Relaxed crystal structures

HgGa2O4 (Fd-3m), relaxed in r2SCAN:
{"group": "Fd-3m", "origin": 2, "cell": {"a": 8.693}, "sites": [["Hg", "8a", 0.125, 0.125, 0.125], ["Ga", "16d", 0.5, 0.5, 0.5], ["O", "32e", 0.2702, 0.2702, 0.2702]]}

ZnIn2O4 (Fd-3m), relaxed in r2SCAN:
{"group": "Fd-3m", "origin": 2, "cell": {"a": 8.925}, "sites": [["Zn", "8a", 0.125, 0.125, 0.125], ["In", "16d", 0.5, 0.5, 0.5], ["O", "32e", 0.256, 0.256, 0.256]]}
